Relaxed surfaces of MnRb3Rh2Sn4O14 (P-1)

Miller indices refer to the conventional cell with roughly a = 8.3 Å, b = 8.3 Å, c = 8.2 Å, alpha = 90.4°, beta = 60.5°, gamma = 120.8°. A slab's termination, or an adsorbate's site, needn't be the most stable one. Unless it was free, the lattice is the bulk crystal's, which may come from another functional.

A (001) slab (4 Mn, 56 O, 12 Rb, 8 Rh and 16 Sn atoms, net moment 16 μB), relaxed in r2SCAN:
96
Lattice="8.2513 0 0 -0.2916 14.349 0 0 0 29.4035" pbc="T T F"
Rb 6.108 3.097 8.276
Rb 1.58 9.722 8.319
Rb 5.59 12.496 8.319
O 1.202 3.362 10.115
O 1.808 0.361 10.238
O 5.234 10.547 10.16
O 7 1.413 10.279
O 4.184 2.442 10.272
O 3.469 5.569 10.288
O 5.8 7.568 10.314
O 7.437 12.678 10.275
O 6.492 4.548 10.407
O 0.423 6.468 10.381
O 2.742 8.613 10.363
O -0.109 9.614 10.38
O 2.229 11.674 10.387
O 4.394 13.606 10.353
Sn 0.553 1.778 11.212
Sn 2.878 3.817 11.203
Sn 3.581 0.725 11.315
Mn -0.045 4.824 11.305
Rh 2.219 6.871 11.321
Sn 4.546 8.953 11.272
Sn 0.964 13.036 11.344
Rh 6.195 14.041 11.291
Rh 5.898 2.794 11.357
Sn 5.219 5.867 11.388
Sn 7.569 7.864 11.409
Rh 1.631 9.971 11.415
Sn 6.87 10.978 11.354
Mn 3.889 12.012 11.407
O 1.629 5.118 12.243
O 8.237 0.065 12.309
O 5.362 1.057 12.312
O 2.335 2.103 12.308
O 7.706 3.19 12.282
O 4.64 4.116 12.348
O 3.441 10.378 12.336
O 5.604 12.32 12.29
O 3.965 7.249 12.368
O 1.093 8.244 12.399
O 6.305 9.285 12.402
O 0.391 11.336 12.397
O 2.613 13.5 12.481
O 6.85 6.317 12.567
Rb 6.304 3.978 14.644
Rb 2.141 6.542 14.568
Rb 6.05 13.826 14.613
Rb 1.994 0.695 14.79
Rb 5.903 7.979 14.835
Rb 1.74 10.542 14.759
O 1.194 8.203 16.837
O 5.43 1.02 16.923
O 7.653 3.184 17.006
O 1.738 5.235 17.001
O 6.951 6.277 17.005
O 4.078 7.271 17.036
O 0.098 0.107 17.095
O 2.44 2.201 17.113
O 4.603 4.143 17.068
O 3.404 10.405 17.056
O 0.338 11.331 17.121
O 5.709 12.418 17.096
O 2.682 13.464 17.092
O 6.415 9.403 17.16
Mn 4.155 2.509 17.997
Sn 1.174 3.543 18.049
Rh 6.413 4.549 17.989
Sn 0.474 6.657 17.995
Sn 2.825 8.654 18.016
Rh 2.146 11.727 18.047
Rh 1.849 0.479 18.113
Sn 7.08 1.484 18.06
Sn 3.498 5.567 18.132
Rh 5.825 7.65 18.083
Mn -0.163 9.697 18.098
Sn 4.463 13.796 18.088
Sn 5.166 10.704 18.201
Sn 7.491 12.742 18.192
O 5.815 2.847 19.017
O -0.098 4.907 19.023
O 5.302 5.908 19.041
O 7.621 8.053 19.022
O 1.552 9.972 18.996
O 3.65 0.915 19.05
O 0.607 1.843 19.129
O 2.244 6.953 19.089
O 4.575 8.952 19.115
O 3.86 12.079 19.132
O 1.044 13.108 19.125
O 2.81 3.974 19.244
O 6.236 14.159 19.166
O 6.842 11.159 19.288
Rb 2.454 2.024 21.084
Rb 6.464 4.799 21.085
Rb 1.936 11.424 21.128

A (122) slab (4 Mn, 56 O, 12 Rb, 8 Rh and 16 Sn atoms, net moment 16 μB), relaxed in r2SCAN with the first 46 atoms held:
96
Lattice="11.7577 0 0 5.8967 13.0903 0 0 0 26.5204" pbc="T T F"
O 9.718 5.414 11.334
O 5.799 10.95 11.259
O 4.949 1.637 11.35
O 7.391 3.444 11.369
O 12.492 7.089 11.411
O 14.987 9.083 11.395
O 8.252 12.822 11.372
Rh 5.242 9.077 11.948
Sn 7.753 10.845 11.938
Rh 6.905 1.527 11.976
Sn 9.414 3.479 11.968
Mn 11.952 5.302 11.962
Sn 14.491 7.125 11.956
Rb 14.901 11.847 11.962
Sn 10.291 12.849 11.985
O 8.918 1.52 12.529
O 11.413 3.514 12.513
O 2.429 5.19 12.589
O 4.756 7.16 12.555
O 7.198 8.967 12.573
O 9.792 10.872 12.552
O 12.245 12.744 12.665
Rb 5.045 3.976 13.144
Rb 1.263 1.408 13.377
O 3.879 0.194 13.931
O 11.717 5.731 13.856
O 5.007 9.507 13.947
O 6.653 1.87 14.008
O 9.148 3.864 13.992
O 14.17 7.603 13.969
O 7.448 11.314 13.966
Rh 11.161 3.857 14.545
Sn 13.671 5.625 14.535
Mn 6.113 0.082 14.559
Sn 8.652 1.906 14.553
Rb 9.062 6.627 14.559
Sn 4.452 7.63 14.582
Rh 6.963 9.397 14.572
Sn 9.471 11.349 14.565
O 3.953 5.652 15.148
O 8.976 9.391 15.126
O 11.471 11.385 15.11
O 10.675 1.941 15.152
O 13.117 3.748 15.17
O 14.244 13.061 15.186
O 6.406 7.524 15.262
Rb 10.052 0.215 8.535
O 8.297 4.88 8.637
O 6.651 12.161 8.585
O 3.314 1.131 8.717
O 5.724 2.958 8.7
O 10.932 6.782 8.736
O 16.055 10.526 8.675
O 13.372 8.557 8.76
Rb 3.075 3.856 9.334
Mn 6.101 10.46 9.293
Sn 8.466 12.481 9.346
Rh 5.192 1.173 9.413
Sn 7.594 3.133 9.358
Sn 10.171 5.065 9.395
Sn 15.263 8.803 9.38
Rh 12.789 6.781 9.454
O 9.71 3.005 9.893
O 5.539 8.673 9.924
O 8.096 10.45 9.9
O 7.19 1.137 9.969
O 3.048 6.736 9.953
Rb 10.929 9.418 10.01
O 10.538 12.354 9.985
O 12.17 4.88 10.081
Rb 7.138 6.666 10.756
Rb 16.825 11.808 15.765
O 5.896 0.504 16.44
O 13.425 6.12 16.535
Rb 13.033 9.056 16.511
O 8.356 2.379 16.627
O 10.876 4.248 16.551
O 4.109 8.025 16.62
O 6.665 9.802 16.596
O 9.157 11.739 16.568
Sn 7.894 0.319 17.126
Rh 12.874 4.211 17.107
Sn 8.699 9.671 17.141
Rh 11.173 11.694 17.067
Rb 3.233 1.529 17.187
Sn 10.472 2.251 17.162
Sn 3.739 5.993 17.174
Mn 6.104 8.014 17.228
O 12.342 2.427 17.821
O 2.994 4.253 17.803
O 7.907 7.949 17.845
O 10.591 9.918 17.761
O 13.03 11.693 17.785
O 9.769 0.504 17.883
O 5.553 6.314 17.935
Rb 8.014 5.169 17.985

A (2-31) slab (4 Mn, 56 O, 12 Rb, 8 Rh and 16 Sn atoms, net moment 16 μB), relaxed in r2SCAN with the first 40 atoms held:
96
Lattice="11.6603 0 0 -5.6716 12.973 0 0 0 25.878" pbc="T T F"
Rb 7.636 6.898 11.183
O 9.488 2.293 11.29
O 7.021 4.137 11.319
O 4.521 5.98 11.333
O 1.941 7.805 11.285
O -0.359 9.574 11.301
O -2.843 11.515 11.256
O 0.395 0.517 11.501
Sn 10.042 0.392 11.917
Sn 7.488 2.183 11.91
Sn 5.002 4.026 11.944
Rh 2.538 5.919 11.918
Mn 0.099 7.774 11.913
Rh -2.339 9.629 11.909
Sn -4.803 11.523 11.883
O 5.475 2.058 12.325
O 8.043 0.282 12.537
O 0.557 5.974 12.526
O -1.743 7.743 12.542
O 7.338 9.568 12.494
O 4.838 11.411 12.508
O 3.042 4.034 12.571
Rb 4.223 8.65 12.643
Rb 0.149 11.661 13.235
Rb 1.747 1.699 13.826
O 7.712 2.606 13.927
O 5.412 4.376 13.944
O 2.928 6.316 13.898
O -2.073 10.067 13.933
O 10.292 0.781 13.976
O -4.54 11.911 13.961
O 0.494 8.292 14.144
Sn 0.968 6.324 14.526
Rh 8.309 0.721 14.56
Mn 5.87 2.575 14.556
Rh 3.432 4.43 14.551
Sn -1.518 8.166 14.559
Sn -4.073 9.958 14.552
Sn 5.101 11.8 14.586
O 5.575 9.832 14.968
Rb 6.173 8.842 8.319
O 3.675 7.414 8.522
O 1.26 9.391 8.646
O -0.499 1.753 8.711
O 8.785 3.727 8.674
O 6.209 5.72 8.725
O -1.277 11.181 8.689
O -3.871 12.938 8.662
Rb 1.707 12.074 8.825
Mn 0.074 0.095 9.313
Rh 9.319 1.889 9.323
Sn 6.907 3.865 9.276
Sn 4.278 5.671 9.333
Sn 1.786 7.564 9.277
Sn -0.699 9.359 9.295
Rh -3.208 11.204 9.317
O -0.236 7.326 9.444
O 4.792 3.701 9.744
O 7.257 1.845 9.821
O 2.27 5.548 9.835
Rb 3.991 0.978 9.92
O -2.703 9.233 9.905
O 6.452 11.179 9.893
O 4.159 12.947 9.909
Rb -0.311 4.334 10.065
O 6.298 0.774 15.088
O 4.006 2.529 15.126
O 1.433 4.349 15.107
O -1.051 6.163 15.102
O -3.499 8.035 15.164
O 3.1 11.824 15.203
Rb 9.988 3.263 15.678
O 8.606 1.082 16.539
O -3.852 10.39 16.536
O 3.701 4.81 16.559
Rb 6.3 5.991 16.565
O 1.203 6.656 16.642
O -1.271 8.512 16.624
O 5.478 12.124 16.551
Rb 1.856 9.425 16.691
O 6.182 2.985 16.92
Sn 6.617 0.933 17.128
Sn 1.684 4.668 17.135
Rh -3.344 8.479 17.142
Rh 3.495 12.123 17.13
Sn 4.165 2.778 17.159
Sn -0.932 6.496 17.161
Mn 5.888 10.286 17.163
O 1.538 12.107 17.745
O 4.678 0.938 17.763
O -0.211 4.73 17.794
O -2.802 6.636 17.776
O 6.499 8.624 17.775
O 4.16 10.366 17.763
O 2.376 3.023 18.018
Rb -1.618 11.303 17.993

A (001) slab (2 Mn, 28 O, 6 Rb, 4 Rh and 8 Sn atoms, net moment 7.4 μB), relaxed in r2SCAN with the first 16 atoms held:
48
Lattice="8.2044 0 0 -4.0026 7.2155 0 0 0 29.2808" pbc="T T F"
O 4.654 4.173 12.346
O 1.663 5.166 12.296
O -1.071 6.139 12.254
O 4.147 7.168 12.349
O 5.228 1.007 12.367
O 2.334 2.059 12.362
O -0.665 2.935 12.529
Rb -2.578 5.837 14.579
Rb 2.005 3.603 14.702
Rb 6.589 1.369 14.824
O 4.676 4.271 16.875
O 1.677 5.146 17.042
O -1.217 6.199 17.037
O 8.068 0.038 17.055
O 2.348 2.039 17.108
O -0.644 3.033 17.057
Rb 2.779 3.771 8.271
Rb -1.271 6.036 8.262
O 0.648 6.66 10.125
O 1.689 0.336 10.275
O 6.988 1.391 10.286
O 4.048 2.45 10.322
O 3.553 5.431 10.308
O 1.089 3.463 10.382
O -1.659 4.441 10.354
Sn 2.37 6.83 11.246
Sn 3.476 0.672 11.307
Rh -2.889 5.816 11.305
Sn 0.533 1.718 11.376
Sn 5.837 2.782 11.37
Rh 2.894 3.794 11.367
Mn 0.006 4.781 11.376
O 5.095 1.076 17.126
Rh 1.12 3.41 18.031
Sn 3.474 5.485 18.049
Sn 1.632 0.374 18.148
Rh 6.894 1.388 18.098
Mn 4.01 2.378 18.086
Sn -1.823 4.417 18.055
Sn 0.547 6.546 18.147
O 5.652 2.745 19.019
O 2.926 3.72 19.004
O 0.457 1.774 19.076
O -0.032 4.754 19.084
O -2.967 5.816 19.115
O 2.337 6.873 19.104
O 3.372 0.654 19.189
Rb 1.258 3.33 21.169

A (1-21) slab (3 Mn, 42 O, 9 Rb, 6 Rh and 12 Sn atoms, net moment 12 μB), relaxed in r2SCAN with the first 24 atoms held:
72
Lattice="8.2882 0 0 4.1074 13.5497 0 0 0 26.127" pbc="T T F"
Mn 0 0 11.536
O 5.636 12.345 11.509
O 6.76 1.205 11.562
Rh 4.675 10.581 12.037
O 11.397 11.937 12.013
O 6.309 9.314 12.099
O 6.934 6.313 12.602
Sn 5.23 7.569 12.56
O 3.642 8.878 12.555
O 4.211 5.795 12.802
Sn 5.852 4.575 13.042
Rb 9.146 8.029 13.031
O 7.539 3.332 13.082
Rb 2.052 3.079 13.315
O 4.854 2.826 13.548
Sn 6.541 1.582 13.589
Rb 7.354 11.678 13.599
O 8.182 0.362 13.828
O 9.566 13.394 14.028
O 4.57 10.829 14.076
Sn 11.27 12.139 14.07
O 10.191 10.393 14.532
O 5.104 7.77 14.618
Rh 3.537 9.126 14.594
O 9.51 6.108 7.835
Mn 8.012 7.11 8.03
O 6.745 8.416 8.003
O 2.127 3.162 8.448
Rh 8.784 4.353 8.513
O 7.061 5.548 8.502
Rb 3.687 5.668 8.839
O 7.861 2.596 9.04
O 2.931 0.207 9.058
Sn 1.317 1.442 9.075
O 4.412 13.17 9.089
Rb 5.091 1.981 9.216
Rb 10.438 11.026 9.482
O 7.584 10.779 9.637
Sn 6.07 12.056 9.566
Sn 6.569 9.016 9.92
O 4.901 10.293 9.976
O 8.164 7.676 10.185
O 8.709 4.611 10.47
Sn 7.097 5.958 10.52
O 5.443 7.251 10.498
Rh 7.719 2.935 11.039
O 6.073 4.19 11.002
O 1.006 1.585 11.12
Mn 4.072 6.151 14.955
O 5.623 4.98 15.08
O 2.565 7.351 15.07
O 3.087 4.594 15.491
Rh 4.662 3.242 15.566
O 6.281 1.94 15.662
O 3.622 1.541 16.138
Sn 5.238 0.148 16.191
O 11.036 12.414 16.229
O 8.343 11.912 16.384
Sn 9.883 10.67 16.513
Rb 0.817 0.772 16.608
O 3.273 9.435 16.684
Sn 10.419 7.681 17.037
Rb 6.048 8.696 17.084
O 8.961 9.047 17.271
Rb 7.262 4.191 17.394
O 9.35 6.009 17.396
Sn 2.697 4.806 17.506
O 4.482 3.648 17.574
O 3.682 6.589 17.747
Rh 3.718 1.942 18.062
O 5.079 0.608 18.154
O 1.999 3.086 18.176

A (3-11) slab (4 Mn, 56 O, 12 Rb, 8 Rh and 16 Sn atoms, net moment 16 μB), relaxed in r2SCAN with the first 39 atoms held:
96
Lattice="11.6642 0 0 5.695 13.1586 0 0 0 25.7303" pbc="T T F"
O 11.956 8.227 11.14
O 10.372 0.804 11.208
O 5.346 4.785 11.215
O 2.831 6.447 11.233
O 6.96 12.063 11.234
O 7.769 2.646 11.309
Rb 5.36 7.722 11.252
O 9.455 10.16 11.301
Sn 8.359 0.724 11.809
Sn 12.491 6.346 11.829
Rh 9.995 8.245 11.821
Mn 5.891 2.619 11.856
Sn 3.424 4.514 11.904
Rh 7.483 10.152 11.891
Sn 16.651 12.051 11.883
O 4.014 2.593 12.404
O 8.023 8.237 12.412
O 6.437 0.454 12.497
O 13.074 4.434 12.505
O 10.518 6.334 12.479
Rb 12.117 10.675 12.461
O 14.646 11.95 12.48
O 5.521 10.17 12.572
Rb 8.719 13.143 13.158
O 6.222 2.957 13.745
O 8.762 1.177 13.837
O 12.89 6.794 13.838
O 10.334 8.693 13.812
O 16.971 12.674 13.82
Rb 11.291 2.452 13.856
O 3.721 4.89 13.905
O 7.73 10.535 13.913
Sn 6.757 1.076 14.433
Rh 4.261 2.975 14.425
Sn 8.32 8.613 14.413
Rh 13.413 4.883 14.495
Sn 10.917 6.781 14.488
Mn 5.852 10.508 14.46
Sn 15.049 12.403 14.508
O 4.363 5.981 8.467
O 13.35 7.75 8.462
O 8.566 11.482 8.496
O 0.26 0.271 8.556
O 7.004 4.068 8.612
O 11.089 9.56 8.607
O 9.419 2.145 8.734
Rb 13.938 10.391 8.717
Rb 10.866 12.95 9.13
Sn 14.176 6.107 9.214
Mn 11.567 7.795 9.186
Rh 10.046 0.353 9.267
Rh 7.564 2.29 9.324
Sn 5.13 4.277 9.275
Sn 9.198 9.725 9.318
Sn 6.685 11.696 9.25
Rb 12.019 2.911 9.543
O 8.05 0.309 9.844
O 3.02 4.114 9.807
O 12.152 5.877 9.785
O 9.683 7.76 9.817
O 7.146 9.703 9.876
O 16.297 11.557 9.868
O 5.531 2.326 9.959
Rb 8.503 5.36 10.728
O 4.726 1.022 14.977
O 2.275 2.952 14.97
O 11.438 4.878 15.017
O 8.9 6.645 15.039
O 6.387 8.295 15.014
O 15.649 10.476 15
O 13.018 12.3 15.098
Rb 6.325 5.283 15.451
Rb 14.391 7.959 16.04
O 6.197 10.787 16.342
O 7.016 1.487 16.434
O 4.545 3.34 16.45
O 13.67 5.297 16.495
O 11.242 7.204 16.505
O 8.699 8.96 16.487
O 15.3 12.758 16.476
Sn 4.971 1.314 17.005
Sn 2.494 3.312 16.974
Sn 6.572 8.808 16.975
Rh 15.82 10.807 16.978
Rh 13.307 12.72 17.024
Mn 11.762 5.201 17.076
Sn 9.19 6.932 17.073
Rb 11.262 10.158 17.102
O 13.949 10.897 17.533
O 3.085 1.521 17.737
O 12.296 3.475 17.688
O 4.721 9.015 17.671
O 11.413 12.766 17.717
Rb 0.33 0.514 17.762
O 10.031 5.318 17.817
O 7.317 7.087 17.762

A (112) slab (3 Mn, 42 O, 9 Rb, 6 Rh and 12 Sn atoms, net moment 12 μB), relaxed in r2SCAN:
72
Lattice="8.3078 0 0 -4.0235 13.7818 0 0 0 26.0283" pbc="T T F"
O 7.3 1.726 7.906
O 0.482 12.858 7.915
Sn 6.084 0.222 8.169
O -0.237 9.935 8.475
O 3.084 12.3 8.533
Rh 1.366 11.122 8.563
O -0.987 6.819 9.04
Rb -2.18 11.979 8.967
Rb 4.607 7.091 9.076
O 2.262 9.352 9.051
Sn 0.44 8.195 9.183
O 1.542 6.435 9.55
O 6.697 4.074 9.743
Mn -0.112 5.214 9.652
Sn 7.643 2.267 9.902
O 0.968 3.573 9.936
O 6.061 0.79 10.144
Rb 3.826 3.128 10.138
O 0.404 0.38 10.381
O 1.527 11.537 10.482
Rh 3.155 12.799 10.543
Sn 2.503 9.786 11.072
O 4.139 11.081 11.083
O 0.753 8.534 11.198
O 3.465 7.994 11.513
Sn 1.757 6.721 11.634
O 0.156 5.506 11.752
O -0.404 2.452 12.002
Rh 1.194 3.775 11.996
O 2.843 5.021 12.005
O 2.274 2.003 12.339
Sn 0.636 0.707 12.409
Rb 0.552 13.514 12.402
O 3.359 13.116 12.567
O -2.234 12.842 12.931
Rb 6.282 4.55 13.014
Mn 4.27 11.441 13.014
O 2.467 10.04 13.098
O 5.182 9.766 13.462
Sn 3.62 8.393 13.62
Rb -0.32 9.368 13.627
O 1.982 7.097 13.689
O 1.413 4.079 14.023
Rh 3.062 5.325 14.032
O 4.66 6.648 14.026
O 4.1 3.593 14.277
Sn 2.5 2.379 14.394
O 0.791 1.106 14.515
O 3.503 0.566 14.83
O 4.402 11.801 14.945
Sn -2.27 13.096 14.956
Rh -2.922 10.083 15.485
O -1.294 11.345 15.547
O 3.852 8.719 15.648
Rb 0.43 5.972 15.89
O -1.805 8.31 15.885
O 3.288 5.527 16.092
Sn 4.921 6.833 16.126
O 5.867 5.026 16.286
Mn 4.368 3.886 16.377
O 2.714 2.665 16.479
Sn 3.816 0.904 16.845
Rb -0.351 2.009 16.952
O 5.243 2.281 16.988
O -2.03 13.529 16.977
Rb 2.413 10.903 17.061
O -2.851 10.582 17.496
Rh -1.133 11.76 17.466
O 0.469 12.946 17.553
Sn -1.828 8.878 17.859
O 5.264 7.374 18.122
O -0.25 10.024 18.113

A (2-10) slab (3 Mn, 42 O, 9 Rb, 6 Rh and 12 Sn atoms, net moment 12 μB), relaxed in r2SCAN with the first 24 atoms held:
72
Lattice="8.2115 0 0 -3.9352 13.802 0 0 0 26.1515" pbc="T T F"
O 3.361 4.657 11.488
Rh 1.792 5.989 11.528
O 0.218 7.342 11.477
O 2.861 7.706 12.045
Sn 1.27 9.041 12.03
O -0.384 10.324 12.087
O 2.303 10.796 12.582
Sn 0.655 12.101 12.634
O -1.079 13.211 12.603
O 5.57 0.083 13.021
Rb -2.962 11.001 13.045
Rb -0.037 1.334 13.076
Mn 4.069 1.334 13.076
O 2.567 2.586 13.131
Rb -1.047 5.47 13.107
O 5.281 3.259 13.548
Sn 3.547 4.37 13.517
O 1.899 5.675 13.57
O 4.586 6.147 14.064
Sn 2.932 7.43 14.121
O 1.341 8.765 14.107
Rh 2.41 10.482 14.623
O 3.984 9.128 14.675
O 0.841 11.813 14.664
O -3.497 13.736 7.745
O -0.439 11.244 7.972
Rh -1.839 12.556 7.986
O -0.469 2.979 8.495
O 2.841 0.438 8.569
Sn 0.996 1.6 8.642
Rb 2.55 11.986 8.553
O 2.142 3.297 9.046
O -0.935 6.028 8.992
Rb 5.019 3.278 9.161
Sn 0.478 4.638 9.199
O 1.636 6.335 9.474
Mn 0.076 7.594 9.494
O -1.376 8.77 9.507
Rb 4.567 7.215 9.81
O 1.203 9.334 9.937
Sn -0.49 10.531 9.878
O -2.087 12.019 9.854
O 0.564 12.377 10.544
O 1.234 1.205 10.648
Sn -1.046 13.709 10.622
O 3.927 1.605 11.15
Rh 2.324 2.94 11.108
O 0.743 4.249 11.188
O 4.21 1.063 15.002
O 3.459 12.221 14.964
Rh 1.878 13.53 15.044
O 6.903 1.464 15.503
Sn 5.248 2.762 15.529
O 3.638 4.093 15.608
O 2.999 7.137 16.215
O 6.289 4.452 16.297
Sn 4.692 5.939 16.274
Rb -0.365 9.256 16.341
O 5.578 7.701 16.645
Mn 4.126 8.877 16.658
O 2.566 10.136 16.678
Sn 3.724 11.833 16.953
Rb -0.817 13.192 16.99
O 2.06 13.174 17.105
O 5.137 10.443 17.159
Sn 7.142 1.068 17.51
O 5.296 2.231 17.582
Rb 1.652 4.485 17.599
O -3.54 13.492 17.656
Rh 6.041 3.915 18.166
O 4.641 5.227 18.179
O -0.513 2.734 18.406

A (100) slab (2 Mn, 28 O, 6 Rb, 4 Rh and 8 Sn atoms, net moment 8 μB), relaxed in r2SCAN with the first 18 atoms held:
48
Lattice="8.2115 0 0 0.0667 8.3495 0 0 0 27.4653" pbc="T T F"
Rh 6.345 0.623 11.704
O 5.343 7.198 11.961
O 7.986 7.768 12.322
Rb 2.954 3.789 12.446
Sn 6.934 5.995 12.538
O 5.901 4.171 12.779
O 0.376 4.807 13.028
Sn 7.548 2.966 13.283
O 6.569 1.186 13.686
O 1.071 1.972 13.78
Rb 3.965 0.028 14.165
Mn 8.071 0.028 14.165
O 6.925 6.433 14.549
O 1.427 7.22 14.644
Sn 0.448 5.439 15.046
O 7.62 3.598 15.301
O 2.096 4.234 15.55
Sn 1.062 2.411 15.791
O 5.31 5.602 8.095
Rb 8.01 4.409 8.294
Mn 4.372 4.102 8.541
O 3.236 2.593 8.597
O 5.862 2.863 8.851
Sn 4.58 1.264 9.299
O 3.662 7.883 9.389
O 6.25 0.028 9.707
Sn 5.198 6.604 9.889
Rb 0.974 0.479 10.022
O 4.201 4.816 10.333
O 6.86 5.382 10.55
Rh 5.834 3.596 10.818
O 4.786 1.874 11.233
O 7.388 2.372 11.328
Rb 5.036 4.611 15.867
O 8.206 0.644 16.005
O 2.677 1.187 16.303
Rh 1.625 7.801 16.592
O 0.615 6.078 16.992
O 3.211 6.55 17.13
Rh 2.192 4.804 17.56
O 1.178 3.028 17.801
O 3.757 3.592 18.052
Sn 2.862 1.851 18.254
Rb 7.029 8.207 18.375
O 1.554 0.18 18.561
O 4.156 0.492 19.142
Sn 3.069 7.191 19.067
O 2.251 5.466 19.476

A (2-30) slab (4 Mn, 56 O, 12 Rb, 8 Rh and 16 Sn atoms, net moment 16 μB), relaxed in r2SCAN with the first 34 atoms held:
96
Lattice="8.2115 0 0 3.8609 17.9708 0 0 0 26.1931" pbc="T T F"
Rb 6.89 17.354 11.185
Sn 2.799 5.595 11.727
Sn 4.524 8.164 11.69
Rh 6.279 10.729 11.729
Rb 3.898 13.261 11.742
Mn 8.004 13.261 11.742
Sn 7.623 0.386 11.795
Sn 1.136 2.955 11.758
Rh 9.729 15.793 11.756
Rb 9.118 9.168 12.299
O 1.146 1.099 12.647
O 6.172 8.932 12.747
O 2.728 3.794 12.797
O 4.453 6.345 12.77
O 7.853 11.608 12.759
O 9.506 13.993 12.759
O 11.298 16.586 12.826
O 6.643 1.188 13.434
O 8.296 3.573 13.434
O 1.765 6.249 13.446
O 3.484 8.836 13.424
O 5.209 11.387 13.397
O 8.712 16.566 13.367
O 6.792 14.082 13.546
Rb 7.031 6.013 13.894
Sn 6.801 12.225 14.435
Sn 8.526 14.795 14.399
Rh 10.281 17.359 14.438
Rb 4.039 1.92 14.451
Mn 8.145 1.92 14.451
Rh 1.658 4.452 14.464
Sn 3.413 7.017 14.503
Sn 5.138 9.586 14.466
Rb 4.908 15.798 15.008
O 9.48 15.982 7.871
Rb 3.049 10.805 8.006
O 5.821 10.886 8.006
O 7.387 13.654 8.035
O 7.024 0.765 8.069
O 8.764 3.488 8.073
O 2.417 5.958 8.127
O 4.148 8.313 8.096
Rb 7.891 6.35 8.706
Sn 8.523 1.739 8.971
Rh 2.143 4.263 9.036
Mn 3.841 6.764 9.032
Sn 7.244 11.882 8.984
Sn 8.991 14.377 8.97
Sn 10.733 16.979 9.043
Rh 5.637 9.211 9.064
O 9.237 12.426 9.529
Rb 5.002 2.546 9.585
O 2.077 2.336 9.969
O 3.797 5.016 10.03
O 4.253 17.737 9.973
O 5.451 7.371 10.051
O 7.273 10.058 10.075
O 10.729 15.143 10.071
O 1.162 4.759 10.702
O 4.734 9.965 10.661
O 7.605 2.231 10.772
O 6.498 12.568 10.787
O 8.136 14.922 10.763
O 9.788 17.623 10.767
O 2.763 7.469 10.876
O 5.174 7.712 15.317
O 8.012 0.259 15.431
O 1.439 2.613 15.407
O 8.544 12.95 15.421
O 10.222 15.529 15.426
O 3.204 5.216 15.532
O 6.776 10.422 15.491
O 5.42 0.038 16.122
O 8.876 5.123 16.119
O 2.486 7.81 16.142
O 4.14 10.165 16.163
O 5.86 12.845 16.224
O 7.545 15.415 16.22
Rb 2.935 12.635 16.608
O 6.912 2.755 16.664
Rh 2.301 5.969 17.129
Sn 9.277 16.173 17.15
Sn 7.157 0.804 17.223
Sn 8.905 3.299 17.209
Mn 4.096 8.417 17.161
Rh 5.794 10.918 17.157
Sn 7.625 13.442 17.222
Rb 8.258 8.831 17.487
O 3.789 6.868 18.097
O 5.52 9.223 18.066
O 7.385 11.693 18.12
O 9.124 14.416 18.125
O 0.55 1.527 18.158
O 2.116 4.295 18.187
Rb 4.888 4.375 18.187
O 10.53 17.17 18.322

A (3-12) slab (4 Mn, 56 O, 12 Rb, 8 Rh and 16 Sn atoms, net moment 16 μB), relaxed in r2SCAN with the first 34 atoms held:
96
Lattice="8.3078 0 0 -4.0375 18.0521 0 0 0 26.1569" pbc="T T F"
Rb 4.782 14.386 11.081
Mn 0.069 2.038 11.746
Sn 1.894 4.557 11.718
Rb 2.204 11.064 11.746
Rh -1.028 12.343 11.719
Sn 0.785 14.903 11.737
Sn 3.623 7.225 11.755
Rh 5.435 9.785 11.773
Sn 2.513 17.57 11.773
Rb -0.374 7.742 12.411
O 8.221 0.331 12.689
O -1.215 10.553 12.717
O 3.522 5.411 12.795
O 5.195 8.023 12.845
O 0.583 13.125 12.792
O 2.391 15.747 12.813
O 1.927 2.854 12.877
O 7.465 2.75 13.312
O 2.426 7.918 13.28
O -2.076 13.078 13.343
O 5.567 0.22 13.44
O 0.831 5.362 13.362
O -0.268 15.7 13.365
O 4.439 10.441 13.468
Rb 4.727 3.03 13.746
Rh 7.225 0.987 14.384
Sn 0.73 3.547 14.402
Sn 2.458 6.215 14.438
Mn 4.284 8.734 14.411
Sn -2.198 11.254 14.384
Sn -0.469 13.922 14.42
Rh 1.343 16.481 14.438
Rb -1.888 17.761 14.411
Rb 3.841 14.439 15.076
Rb 0.711 7.412 7.31
O 5.332 9.917 7.889
O 3.266 7.435 8.034
O -1.123 12.544 8.015
O 0.532 14.89 7.995
O 2.017 17.752 8.003
O -0.518 2.471 8.12
O 1.368 4.939 8.19
Sn 7.432 0.731 9.047
Sn 4.71 8.41 9.047
Sn 1.779 16.011 8.998
Rh 1.047 3.228 9.103
Rh 2.951 5.742 9.068
Sn -1.711 10.976 9.081
Mn 0.198 13.352 9.064
Rb 3.526 0.888 9.667
Rb 5.967 4.083 9.663
O 2.815 3.904 10.026
O 3.493 16.841 10.025
O 0.832 1.358 10.108
O 4.651 6.525 10.075
O -1.861 9.057 10.127
O 0.022 11.651 10.106
O 1.87 14.191 10.117
O 6.374 1.292 10.697
O 2.009 6.391 10.686
O 3.764 9.055 10.749
O 0.845 16.737 10.712
O 0.197 3.761 10.828
O 5.606 11.576 10.774
O -0.841 14.136 10.757
O 4.156 7.011 15.329
O 0.589 1.717 15.408
O -0.53 12.088 15.445
O 1.157 14.688 15.4
O 3.017 17.249 15.383
O 2.344 4.382 15.471
O -2.021 9.48 15.46
O 6.214 1.715 16.03
O 3.521 9.414 16.049
O -1.554 14.633 16.04
O -0.298 4.248 16.082
O 1.538 6.868 16.131
O 5.13 11.983 16.132
O 0.293 17.173 16.051
Rb 6.694 6.689 16.494
Rb 0.827 9.884 16.49
Sn -0.357 2.362 17.109
Rh 1.402 5.03 17.088
Rh 3.306 7.544 17.053
Sn 5.229 10.041 17.11
Mn 0.118 15.473 17.093
Sn 2.026 17.849 17.076
Sn -1.464 12.813 17.158
O 2.985 5.834 17.967
O 4.87 8.301 18.037
O 1.087 3.337 18.123
O 1.438 16.281 18.142
O -1.702 11.073 18.154
O -0.216 13.934 18.162
O 7.329 0.855 18.268
Rb 3.642 3.36 18.847
